Relaxed structures from a DFT study of a Si dangling bond (backed by three Si, a centre of the Pb family) near the interface of SiO2 on Si(001) (model 3)

They can include metastable forms and reference structures, such as a clean host or a free molecule. Learned potentials proposed many of the starting structures, and made any amorphous part.

A periodic cell (H11O138Si266, net moment 1 μB), relaxed in HSE06:
415
Lattice="10.8886 10.8886 0 -10.8886 10.8886 0 0.5359 0.1607 30.0152" pbc="T T T"
O -8.068 8.186 0.176
O 2.822 8.186 0.176
O -2.565 2.702 0.275
O -2.565 13.591 0.275
Si 1.668 7.094 0.625
Si -6.948 9.306 0.647
Si 3.941 9.307 0.647
Si -6.477 15.002 0.642
Si 4.41 15.001 0.642
Si 1.667 17.983 0.624
Si -9.594 12.161 0.728
Si 1.295 12.162 0.727
Si -3.424 7.372 0.8
Si -1.735 9.101 0.763
Si -3.634 12.446 0.789
Si 7.254 12.446 0.789
Si -3.424 18.261 0.8
Si -1.735 19.989 0.764
Si -1.45 3.77 0.855
Si -1.451 14.659 0.854
Si 2.836 5.413 1.868
Si 2.835 16.302 1.867
Si -2.56 5.511 1.998
Si -5.302 8.204 1.964
Si 0.097 8.203 1.986
Si 5.586 8.204 1.964
Si -8.057 10.909 1.99
Si 2.831 10.91 1.989
Si -2.56 16.4 1.998
Si 0.097 19.091 1.986
Si -2.58 10.841 2.113
Si 8.309 10.841 2.114
Si -5.213 13.651 2.066
Si 5.676 13.651 2.066
Si 0.06 2.613 2.186
Si 0.06 13.502 2.185
Si 1.5 4.084 3.33
Si -6.659 6.761 3.279
Si 4.23 6.761 3.28
Si -6.659 12.268 3.337
Si 4.229 12.269 3.338
Si 1.5 14.973 3.33
Si -3.909 4.157 3.411
Si -1.165 6.785 3.392
Si -9.429 9.56 3.362
Si -4.04 9.565 3.42
Si 1.459 9.561 3.362
Si 6.848 9.565 3.421
Si -3.909 15.046 3.411
Si -1.166 17.674 3.392
Si -1.247 12.155 3.527
Si 9.641 12.155 3.527
Si -8.031 8.149 4.65
Si 0.173 5.428 4.745
Si -5.327 5.467 4.736
Si 2.858 8.149 4.65
Si -2.603 8.164 4.7
Si -8.027 13.623 4.703
Si 2.861 13.623 4.703
Si 0.173 16.316 4.746
Si -5.326 16.355 4.737
Si -2.603 19.052 4.7
Si -2.593 2.734 4.766
Si 0.149 10.844 4.826
Si -5.351 10.928 4.773
Si 5.537 10.929 4.773
Si -2.592 13.623 4.766
Si 0.149 21.732 4.826
Si -1.202 4.072 6.1
Si -3.954 6.821 6.087
Si 1.526 6.809 6.073
Si -6.708 9.516 6.066
Si -1.254 9.493 6.116
Si 4.18 9.517 6.067
Si -9.381 12.26 6.096
Si -3.969 12.278 6.115
Si 1.507 12.262 6.097
Si 6.919 12.279 6.115
Si -6.675 14.98 6.083
Si -1.202 14.961 6.101
Si 4.213 14.981 6.082
Si -3.954 17.709 6.088
Si 1.526 17.697 6.073
Si -1.254 20.381 6.117
Si -2.585 5.439 7.429
Si 0.134 8.14 7.438
Si -5.326 8.184 7.44
Si 5.562 8.184 7.44
Si -8.044 10.88 7.443
Si 2.842 10.882 7.444
Si -2.585 16.327 7.43
Si 0.134 19.029 7.439
Si 0.142 2.712 7.467
Si 2.866 5.454 7.454
Si -2.6 10.896 7.456
Si 8.288 10.895 7.455
Si -5.321 13.634 7.458
Si 0.142 13.602 7.469
Si 5.567 13.634 7.458
Si 2.866 16.343 7.455
Si 1.507 4.078 8.805
Si -1.219 6.781 8.79
Si 4.222 6.818 8.821
Si -3.976 9.548 8.808
Si 1.474 9.521 8.796
Si 6.912 9.548 8.807
Si -1.235 12.247 8.828
Si 9.654 12.247 8.826
Si -6.684 12.257 8.78
Si 4.202 12.26 8.781
Si -3.941 14.981 8.808
Si 1.506 14.968 8.807
Si 6.947 14.982 8.807
Si -1.219 17.67 8.792
Si 4.222 17.708 8.822
Si 1.476 20.409 8.795
Si -2.6 8.149 10.114
Si -2.6 19.037 10.114
Si 0.138 5.422 10.153
Si 2.838 8.182 10.171
Si -5.34 10.93 10.156
Si 0.129 10.873 10.172
Si 5.546 10.931 10.153
Si -8.015 13.609 10.162
Si -2.6 13.618 10.191
Si 2.873 13.612 10.165
Si 8.288 13.618 10.187
Si -5.29 16.341 10.169
Si 0.138 16.312 10.157
Si 5.599 16.342 10.169
Si 2.839 19.07 10.173
Si 0.131 21.76 10.169
Si -1.216 4.087 11.535
Si -3.927 6.813 11.523
Si 1.499 6.769 11.511
Si -1.264 9.492 11.482
Si 9.627 9.491 11.48
Si -6.702 9.587 11.513
Si 4.185 9.587 11.511
Si -9.372 12.237 11.504
Si 1.516 12.239 11.506
Si -4.01 12.285 11.545
Si 6.876 12.287 11.539
Si -6.641 14.969 11.521
Si -1.216 14.977 11.539
Si 4.246 14.974 11.524
Si -3.928 17.701 11.524
Si 1.499 17.66 11.516
Si 0.167 2.704 12.843
Si 0.07 8.088 12.822
Si -5.314 8.219 12.803
Si 5.572 8.221 12.802
Si -2.669 10.838 12.803
Si 8.218 10.839 12.791
Si 0.169 13.594 12.846
Si 0.068 18.978 12.827
Si 2.908 5.439 12.874
Si -2.571 5.451 12.908
Si -8.042 10.922 12.937
Si 2.847 10.922 12.937
Si -2.573 16.341 12.912
Si 2.909 16.333 12.883
Si -5.33 13.662 12.982
Si 5.558 13.663 12.978
Si 9.599 12.2 14.048
Si 1.431 9.437 14.115
Si -1.281 12.199 14.057
Si 1.431 20.327 14.12
Si 1.558 4.047 14.207
Si 4.275 6.881 14.181
Si -4.007 9.522 14.238
Si 6.883 9.527 14.23
Si 1.559 14.937 14.211
Si 4.276 17.777 14.191
Si -1.233 6.791 14.313
Si -3.925 15.049 14.333
Si 6.962 15.049 14.328
Si -1.236 17.68 14.319
Si -6.696 12.296 14.369
Si 4.193 12.299 14.367
Si -0.002 10.748 15.382
Si 10.878 10.754 15.375
Si 2.813 8.169 15.504
Si -2.509 13.56 15.507
Si 8.375 13.56 15.503
Si 2.815 19.063 15.51
Si 0.213 5.388 15.56
Si -5.129 5.763 15.641
Si 5.755 5.764 15.642
Si -2.644 8.186 15.63
Si 8.238 8.192 15.631
Si 0.212 16.274 15.566
Si 3.03 2.969 15.745
Si -5.31 10.9 15.66
Si 5.577 10.904 15.658
Si 3.035 13.858 15.747
O 1.048 0.881 16.101
O 1.069 11.745 16.12
Si -0.787 3.652 16.748
Si 4.205 4.629 16.849
Si 4.024 9.613 16.841
Si -0.777 14.529 16.753
Si 1.782 6.559 16.868
Si -6.883 9.63 16.876
Si -1.5 9.753 16.882
Si 9.385 9.758 16.881
Si -3.626 12.042 16.899
Si 7.259 12.045 16.9
Si 4.208 15.52 16.85
Si 1.781 17.449 16.867
Si 0.808 2.017 17.23
O 2.323 2.609 17.235
Si 0.821 12.893 17.235
O 2.333 13.492 17.238
Si -3.986 7.13 17.252
Si 6.888 7.139 17.251
O 3 5.606 17.404
O -2.548 10.91 17.407
O 8.339 10.914 17.408
O 3.002 16.497 17.404
H -7.795 10.565 17.589
H -1.203 4.048 18.105
O -5.884 14.897 18.121
H -1.191 14.923 18.112
O 5.007 14.901 18.124
O 1.052 7.203 18.171
O -0.909 8.989 18.206
O -4.143 12.897 18.189
O 6.744 12.899 18.191
O 1.051 18.093 18.17
O -0.909 19.882 18.202
Si -5.518 8.538 18.381
Si 5.355 8.557 18.39
O 0.287 1.251 18.554
O 0.295 12.137 18.562
O -3.346 4.457 18.898
O -1.342 6.443 18.945
Si -0.282 7.678 18.931
Si -4.59 14.296 18.862
Si 6.299 14.297 18.867
O -3.349 15.349 18.888
O -1.348 17.335 18.935
Si -0.286 18.569 18.926
Si -2.913 6.018 19.127
Si -2.918 16.91 19.123
O -4.909 9.817 19.234
O 5.984 9.822 19.242
O -6.122 7.521 19.528
O 4.748 7.536 19.529
Si 0.02 1.244 20.142
Si 0.022 12.13 20.148
O 0.155 8.131 20.419
O -5.057 14.006 20.364
O 5.827 14.005 20.367
O 0.148 19.019 20.416
O -1.564 12.064 20.518
O 9.324 12.072 20.519
O 0.663 2.599 20.702
O -3.173 6.306 20.718
Si -5.239 10.396 20.715
Si 5.649 10.402 20.723
O -10.199 10.772 20.727
O 0.693 10.772 20.738
O -6.222 11.673 20.749
O 0.657 13.488 20.711
O -3.175 17.193 20.715
O 4.661 11.674 20.756
O -7.637 13.837 21.019
O 3.248 13.839 21.023
Si -6.323 7.667 21.134
Si 4.56 7.673 21.138
Si -6.172 13.221 21.221
Si 4.712 13.223 21.225
O 1.596 4.955 21.429
Si 0.042 9.43 21.373
O -3.852 10.877 21.36
O 7.036 10.887 21.367
O 1.592 15.844 21.432
Si 0.039 20.321 21.367
O 3.043 7.254 21.493
O -5.976 9.202 21.534
O 4.916 9.205 21.542
O 3.047 18.137 21.483
Si 1.786 3.336 21.586
O -1.537 9.696 21.623
O 9.348 9.701 21.619
Si -2.296 11.122 21.626
Si 8.593 11.129 21.627
Si 1.781 14.226 21.591
O -5.356 6.697 21.98
O 5.53 6.698 21.974
Si -3.87 6.106 22.172
Si -3.873 16.996 22.169
Si 2.335 6.071 22.335
Si 2.337 16.961 22.332
O -3.92 4.552 22.639
O -3.922 15.442 22.637
O -5.668 13.394 22.75
O 0.78 9.157 22.772
O 5.217 13.397 22.754
O 0.777 20.05 22.767
O 1.538 2.811 23.088
O 3.479 5.253 23.132
O -2.145 11.809 23.07
O 8.748 11.813 23.072
O 1.535 13.703 23.094
O 3.479 16.142 23.131
O 1.35 6.701 23.439
O -3.147 6.943 23.357
O 1.355 17.597 23.436
O -3.15 17.832 23.354
Si -4.689 14.372 23.592
Si 6.199 14.373 23.594
H 1.972 3.235 23.832
H 1.974 14.126 23.836
Si 0.67 8.07 23.955
Si 0.669 18.963 23.951
O -0.858 7.749 24.275
O -0.858 18.636 24.268
O -3.675 13.439 24.429
O 7.212 13.439 24.431
Si -2.798 12.084 24.51
Si 8.091 12.085 24.512
Si 3.922 5.105 24.665
Si -2.296 7.213 24.705
O -5.565 15.207 24.667
O 5.325 15.211 24.668
Si 3.923 15.995 24.664
Si -2.296 18.102 24.702
O -3.708 10.803 24.949
O 7.181 10.803 24.948
O 2.735 4.213 25.327
O 4.073 6.552 25.346
O 1.37 8.641 25.274
O 2.737 15.102 25.327
O 4.071 17.443 25.345
O 1.365 19.537 25.271
O -2.149 5.819 25.53
O -1.57 12.328 25.53
O 9.317 12.329 25.534
O -2.148 16.708 25.527
O -2.94 8.362 25.659
O 7.951 8.362 25.656
O -5.45 8.818 25.751
O 5.441 8.817 25.75
Si -4.007 9.549 25.938
Si 6.883 9.549 25.937
H -8.042 10.601 25.89
H 2.847 10.598 25.888
O 0.763 2.68 26.179
O 0.764 13.568 26.178
Si -6.345 7.646 26.441
Si 4.546 7.645 26.442
Si -8.741 9.437 26.442
Si 2.15 9.434 26.443
Si 2.038 3.561 26.629
Si 2.039 14.449 26.628
Si -0.731 2.23 26.654
Si -0.73 13.117 26.651
O -1.524 3.609 26.995
Si -1.907 5.188 27.001
O -1.523 14.497 26.991
Si -1.906 16.076 26.998
O -7.652 8.379 27.055
O 3.241 8.379 27.057
O -7.753 13.507 27.339
O 3.136 13.506 27.338
O -3.962 10.17 27.441
O 6.927 10.17 27.44
O -5.569 15.025 27.436
O 5.319 15.025 27.436
O 1.631 4.763 27.615
O -5.496 6.818 27.556
O 5.396 6.818 27.556
O 1.096 9.95 27.561
O 1.632 15.65 27.616
O 1.094 20.839 27.561
O -0.692 6.021 27.707
O -0.691 16.908 27.703
O -3.275 5.37 27.834
O -5.513 12.324 27.772
O 5.376 12.323 27.772
O -3.273 16.258 27.832
O -0.538 12.063 27.874
O 10.351 12.065 27.877
Si -6.309 13.704 28.028
Si 4.58 13.703 28.028
Si -4.853 16.324 28.114
Si 6.033 16.325 28.114
Si -4.731 11.107 28.514
Si 6.158 11.107 28.513
Si 0.583 5.518 28.578
Si 0.138 10.76 28.58
Si 11.026 10.76 28.581
Si 0.583 16.406 28.577
O -0.96 9.736 29.202
O 9.928 9.736 29.203
O 1.39 6.707 29.315
O -5.78 10.181 29.329
O 5.11 10.18 29.329
O 1.389 17.595 29.314
H -3.173 7.285 29.385
H -3.173 18.173 29.385
O -3.671 11.805 29.504
O 7.218 11.804 29.504
O 0.013 4.452 29.638
O -6.482 14.014 29.609
O 4.407 14.013 29.608
O 0.011 15.341 29.637
O -5.104 16.232 29.718
O 5.782 16.233 29.719
H 2.383 2.368 29.763
H 2.383 13.256 29.761
O -9.928 11.231 29.885
O 0.96 11.232 29.885

A periodic cell (H11O138Si266, charge -1), relaxed in HSE06:
415
Lattice="10.8886 10.8886 0 -10.8886 10.8886 0 0.5359 0.1607 30.0152" pbc="T T T"
O -8.068 8.185 0.175
O 2.822 8.186 0.176
O -2.565 2.703 0.276
O -2.566 13.589 0.275
Si 1.668 7.094 0.626
Si -6.949 9.305 0.647
Si 3.941 9.306 0.649
Si -6.477 15 0.642
Si 4.41 15.002 0.641
Si 1.666 17.982 0.625
Si -9.593 12.161 0.726
Si 1.296 12.163 0.728
Si -3.422 7.372 0.803
Si -1.733 9.102 0.764
Si -3.636 12.444 0.79
Si 7.254 12.447 0.791
Si -3.425 18.262 0.802
Si -1.735 19.991 0.766
Si -1.45 3.771 0.857
Si -1.452 14.659 0.854
Si 2.837 5.413 1.87
Si 2.835 16.301 1.869
Si -2.559 5.511 2.001
Si -5.302 8.203 1.966
Si 0.098 8.202 1.989
Si 5.586 8.205 1.968
Si -8.058 10.908 1.991
Si 2.831 10.909 1.991
Si -2.561 16.399 1.999
Si 0.096 19.09 1.988
Si -2.58 10.841 2.115
Si 8.308 10.842 2.116
Si -5.214 13.65 2.067
Si 5.675 13.653 2.067
Si 0.06 2.612 2.186
Si 0.058 13.502 2.186
Si 1.5 4.082 3.332
Si -6.658 6.76 3.282
Si 4.23 6.761 3.283
Si -6.659 12.267 3.341
Si 4.23 12.269 3.34
Si 1.499 14.971 3.332
Si -3.909 4.157 3.415
Si -1.164 6.785 3.396
Si -9.429 9.559 3.366
Si -4.04 9.563 3.424
Si 1.46 9.561 3.365
Si 6.849 9.565 3.425
Si -3.91 15.045 3.414
Si -1.166 17.673 3.394
Si -1.248 12.155 3.529
Si 9.641 12.155 3.53
Si 0.174 5.427 4.75
Si -5.327 5.465 4.74
Si -8.031 8.147 4.655
Si 2.858 8.149 4.655
Si -2.602 8.163 4.705
Si -8.027 13.622 4.707
Si 2.861 13.622 4.706
Si 0.173 16.315 4.749
Si -5.326 16.354 4.74
Si -2.603 19.052 4.704
Si -2.592 2.733 4.77
Si 0.149 10.844 4.829
Si -5.351 10.927 4.777
Si 5.537 10.929 4.777
Si -2.592 13.622 4.769
Si 0.148 21.731 4.83
Si -1.202 4.072 6.105
Si -3.953 6.819 6.092
Si 1.527 6.808 6.078
Si -6.707 9.515 6.072
Si -1.252 9.492 6.121
Si 4.181 9.517 6.072
Si -9.382 12.26 6.101
Si -3.968 12.278 6.12
Si 1.508 12.26 6.101
Si 6.92 12.278 6.12
Si -6.675 14.98 6.087
Si -1.202 14.96 6.105
Si 4.213 14.979 6.087
Si -3.954 17.709 6.093
Si 1.526 17.695 6.078
Si -1.254 20.381 6.122
Si -2.585 5.437 7.436
Si 0.136 8.14 7.444
Si -5.324 8.182 7.447
Si 5.563 8.184 7.446
Si -8.046 10.88 7.448
Si -2.585 16.326 7.435
Si 0.134 19.027 7.444
Si 0.142 2.713 7.474
Si 2.868 5.455 7.461
Si -2.598 10.895 7.461
Si 2.843 10.881 7.45
Si 8.288 10.894 7.462
Si -5.321 13.634 7.463
Si 0.143 13.601 7.473
Si 5.566 13.632 7.464
Si 2.866 16.339 7.461
Si 1.508 4.08 8.812
Si -1.217 6.78 8.796
Si 4.223 6.82 8.83
Si -3.973 9.546 8.814
Si 1.477 9.519 8.804
Si 6.911 9.547 8.816
Si -1.232 12.245 8.834
Si 9.653 12.246 8.833
Si -6.687 12.259 8.784
Si 4.204 12.256 8.79
Si -3.941 14.982 8.814
Si 1.509 14.963 8.814
Si 6.948 14.979 8.814
Si -1.219 17.669 8.798
Si 4.224 17.703 8.828
Si 1.473 20.409 8.802
Si -2.594 8.149 10.123
Si -2.601 19.036 10.123
Si 0.141 5.426 10.163
Si 2.843 8.185 10.184
Si -5.342 10.929 10.155
Si 0.134 10.872 10.181
Si 5.545 10.926 10.166
Si -8.014 13.613 10.17
Si -2.599 13.618 10.193
Si 2.873 13.606 10.175
Si 8.286 13.614 10.197
Si -5.288 16.344 10.178
Si 0.138 16.309 10.16
Si 5.598 16.336 10.178
Si 2.839 19.068 10.176
Si 0.127 21.759 10.178
Si -1.215 4.087 11.538
Si -3.925 6.81 11.527
Si 1.503 6.773 11.523
Si 6.959 6.817 11.536
Si -1.254 9.489 11.494
Si 9.618 9.496 11.492
Si -6.702 9.585 11.515
Si 4.189 9.584 11.533
Si -9.374 12.239 11.508
Si 1.526 12.228 11.521
Si -4.015 12.287 11.542
Si -6.645 14.978 11.531
Si -1.214 14.973 11.544
Si 4.25 14.964 11.537
Si 1.499 17.657 11.519
Si 6.875 12.283 11.552
Si 0.165 2.705 12.848
Si 0.09 8.101 12.845
Si -5.314 8.217 12.805
Si 5.577 8.218 12.828
Si -2.676 10.837 12.795
Si 8.2 10.829 12.815
Si 0.171 13.586 12.848
Si 0.066 18.977 12.827
Si -2.569 5.45 12.913
Si 2.918 5.456 12.893
Si -8.042 10.922 12.938
Si -2.57 16.339 12.914
Si 2.907 16.327 12.886
Si 2.851 10.916 12.967
Si 5.55 13.645 12.999
Si -5.329 13.665 12.982
Si -1.285 12.185 14.049
Si 9.592 12.201 14.048
Si 1.429 20.329 14.118
Si 1.558 4.054 14.204
Si 4.265 6.904 14.219
Si 1.476 9.407 14.167
Si -4.005 9.522 14.238
Si 1.565 14.925 14.217
Si 4.275 17.774 14.19
Si -1.223 6.789 14.312
Si 6.857 9.54 14.276
Si -3.925 15.049 14.336
Si 6.966 15.041 14.326
Si -1.237 17.683 14.321
Si -6.695 12.298 14.367
Si 4.218 12.261 14.41
Si 0.012 10.748 15.372
Si 10.87 10.753 15.371
Si 8.363 13.546 15.512
Si -2.502 13.558 15.499
Si 2.814 19.064 15.507
Si 0.232 5.404 15.566
Si -5.128 5.756 15.637
Si 5.766 5.77 15.643
Si -2.631 8.19 15.626
Si 8.229 8.182 15.634
Si 2.919 8.25 15.608
Si 0.214 16.276 15.557
Si 3.031 2.975 15.74
Si -5.306 10.904 15.658
Si 5.5 10.816 15.762
Si 3.037 13.837 15.755
O 1.044 0.878 16.099
O 1.025 11.828 16.065
Si -0.788 3.658 16.735
Si 4.211 4.633 16.843
Si -0.791 14.552 16.757
Si 4.206 15.512 16.845
Si 1.818 6.597 16.857
Si -6.88 9.63 16.871
Si -1.484 9.76 16.881
Si 9.377 9.753 16.874
Si -3.617 12.046 16.896
Si 7.222 12.015 16.892
Si 1.782 17.447 16.863
Si 3.76 9.87 17.083
Si 0.805 2.022 17.219
O 2.324 2.606 17.226
Si -3.981 7.13 17.242
Si 0.803 12.921 17.232
O 2.314 13.52 17.248
Si 6.854 7.17 17.259
O 3 5.595 17.401
O -2.543 10.909 17.404
O 8.343 10.917 17.4
O 3.008 16.501 17.397
H -7.79 10.564 17.588
H -1.197 4.048 18.097
O -5.891 14.878 18.115
O 5.012 14.909 18.124
H -1.229 14.961 18.102
O 1.054 7.191 18.17
O -0.91 8.987 18.207
O -4.128 12.9 18.19
O 6.75 12.899 18.189
O 1.053 18.088 18.168
O -0.893 19.893 18.197
Si 5.27 8.62 18.305
Si -5.513 8.535 18.373
O 0.272 12.135 18.542
O 0.293 1.261 18.551
O -3.342 4.457 18.896
O -1.341 6.442 18.946
Si -0.275 7.674 18.923
Si -4.588 14.3 18.855
Si 6.303 14.294 18.859
O -3.36 15.362 18.888
O -1.354 17.346 18.924
Si -0.287 18.571 18.916
Si -2.911 6.018 19.118
Si -2.933 16.932 19.105
O -4.905 9.814 19.232
O 6.008 9.813 19.215
O -6.116 7.52 19.526
O 4.733 7.558 19.479
Si 0.02 1.246 20.135
Si 0.019 12.129 20.129
O 0.152 8.126 20.418
O -5.055 14 20.358
O 5.833 14.014 20.364
O 0.152 19.019 20.409
O -1.565 12.071 20.516
O 9.325 12.072 20.515
O 0.661 2.598 20.708
O -3.177 6.309 20.712
Si -5.239 10.395 20.71
Si 5.654 10.394 20.681
O -10.198 10.774 20.722
O 0.687 10.773 20.725
O -6.225 11.669 20.746
O 4.671 11.675 20.738
O 0.664 13.485 20.689
O -3.157 17.196 20.712
O -7.637 13.834 21.017
O 3.254 13.838 21.023
Si -6.32 7.667 21.129
Si 4.559 7.682 21.079
Si -6.172 13.219 21.212
Si 4.72 13.217 21.211
O 1.599 4.955 21.43
Si 0.041 9.431 21.359
O -3.853 10.879 21.36
O 7.033 10.885 21.353
O 1.595 15.842 21.417
Si 0.038 20.321 21.356
O 3.045 7.256 21.467
O -5.974 9.201 21.532
O 4.916 9.207 21.513
O 3.048 18.138 21.479
Si 1.786 3.337 21.584
O -1.54 9.697 21.614
O 9.349 9.7 21.613
Si -2.296 11.124 21.618
Si 8.586 11.126 21.613
Si 1.784 14.222 21.574
O 5.522 6.699 21.927
O -5.358 6.699 21.983
Si -3.884 17.004 22.147
Si -3.87 6.108 22.164
Si 2.346 6.081 22.317
Si 2.334 16.958 22.319
O -3.917 4.555 22.638
O -3.935 15.45 22.629
O -5.669 13.392 22.744
O 5.222 13.393 22.744
O 0.773 9.167 22.766
O 0.775 20.05 22.76
O 1.544 2.812 23.089
O 3.485 5.263 23.125
O -2.145 11.805 23.067
O 8.742 11.807 23.064
O 1.524 13.706 23.079
O 3.473 16.14 23.125
O 1.361 6.711 23.427
O -3.144 6.944 23.351
O 1.349 17.593 23.423
O -3.178 17.834 23.353
Si -4.693 14.376 23.581
Si 6.199 14.371 23.583
H 1.972 3.248 23.83
H 1.969 14.127 23.818
Si 0.674 8.074 23.943
Si 0.659 18.957 23.936
O -0.87 18.629 24.247
O -0.852 7.743 24.274
O -3.674 13.446 24.418
O 7.214 13.441 24.426
Si -2.8 12.089 24.502
Si 8.091 12.086 24.501
Si 3.923 5.109 24.657
Si -2.293 7.216 24.698
O -5.57 15.201 24.665
O 5.322 15.206 24.66
Si 3.922 15.993 24.655
Si -2.308 18.102 24.688
O -3.713 10.811 24.95
O 7.18 10.808 24.952
O 2.732 4.223 25.323
O 4.079 6.552 25.347
O 1.371 8.645 25.266
O 2.736 15.105 25.326
O 4.075 17.442 25.336
O 1.348 19.523 25.266
O -2.151 5.824 25.529
O -1.574 12.333 25.526
O 9.319 12.331 25.524
O -2.153 16.711 25.522
O -2.938 8.368 25.649
O 7.951 8.365 25.651
O -5.45 8.819 25.749
O 5.441 8.82 25.757
Si -4.007 9.552 25.933
Si 6.885 9.551 25.936
H -8.062 10.593 25.868
H 2.851 10.599 25.889
O 0.764 2.682 26.179
O 0.763 13.571 26.176
Si -6.346 7.645 26.433
Si 4.546 7.645 26.442
Si -8.753 9.428 26.429
Si 2.149 9.434 26.438
Si -0.732 2.23 26.647
Si 2.038 3.566 26.624
Si -0.732 13.12 26.647
Si 2.039 14.45 26.625
O -1.525 3.609 26.99
Si -1.908 5.189 26.997
O -7.657 8.377 27.042
O -1.524 14.501 26.987
Si -1.907 16.081 26.991
O 3.237 8.378 27.054
O -7.75 13.513 27.332
O 3.136 13.507 27.337
O -3.963 10.169 27.439
O 6.93 10.17 27.442
O -5.562 15.024 27.435
O 5.32 15.023 27.433
O 1.631 4.763 27.617
O -5.5 6.818 27.551
O 5.393 6.819 27.561
O 1.093 9.95 27.555
O 1.631 15.65 27.615
O 1.089 20.835 27.555
O -0.693 6.02 27.706
O -0.69 16.91 27.698
O -3.276 5.371 27.831
O -5.515 12.322 27.77
O 5.375 12.322 27.772
O -3.272 16.263 27.83
O -0.54 12.064 27.869
O 10.348 12.062 27.87
Si -6.306 13.705 28.025
Si 4.58 13.703 28.026
Si -4.852 16.325 28.115
Si 6.031 16.325 28.11
Si -4.732 11.106 28.513
Si 6.159 11.106 28.514
Si 0.582 5.518 28.579
Si 0.139 10.762 28.576
Si 11.025 10.759 28.577
Si 0.581 16.406 28.575
O -0.958 9.739 29.203
O 9.928 9.738 29.204
O 1.388 6.707 29.316
O -5.781 10.179 29.328
O 5.112 10.179 29.33
O 1.388 17.593 29.315
H -3.166 7.279 29.388
H -3.18 18.183 29.387
O -3.673 11.804 29.503
O 7.218 11.807 29.504
O 0.011 4.453 29.638
O -6.48 14.015 29.605
O 4.408 14.014 29.606
O 0.006 15.341 29.633
O -5.1 16.229 29.72
O 5.78 16.235 29.715
H 2.381 2.37 29.761
H 2.387 13.261 29.768
O -9.926 11.233 29.877
O 0.965 11.237 29.876
